Relaxed structures: bilayer CrSBr

The layers stand free in vacuum.

One layer alone (2 Br, 2 Cr and 2 S atoms), relaxed in r2SCAN+rVV10:
6
Lattice="3.5222 0 0 0 4.7395 0 0 0 29.16" pbc="T T F"
Br 0 0 15.776
Cr 1.761 0 17.561
S 1.761 2.37 17.981
S 0 0 19.173
Cr 0 2.37 19.594
Br 1.761 2.37 21.379
